Relaxed structures from a DFT study of a free-standing 0.45 nm thick (100) film of RuAl (Pm-3m); 3 atomic layers, both faces Al-terminated

They can include metastable forms, forms that only their symmetry keeps from distorting, and reference structures, such as a clean host or a free molecule. Many lattices were held, and may come from another functional.

A film (2 Al and 1 Ru atoms), relaxed in PBEsol:
3
Lattice="2.983 0 0 0 2.983 0 0 0 18" pbc="T T F"
Al 1.492 1.492 7.613
Ru 0 0 9
Al 1.492 1.492 10.387

A film (2 Al and 1 Ru atoms, net moment 0.4 μB), relaxed in r2SCAN:
3
Lattice="2.983 0 0 0 2.983 0 0 0 18" pbc="T T F"
Al 1.492 1.492 7.621
Ru 0 0 9
Al 1.492 1.492 10.379
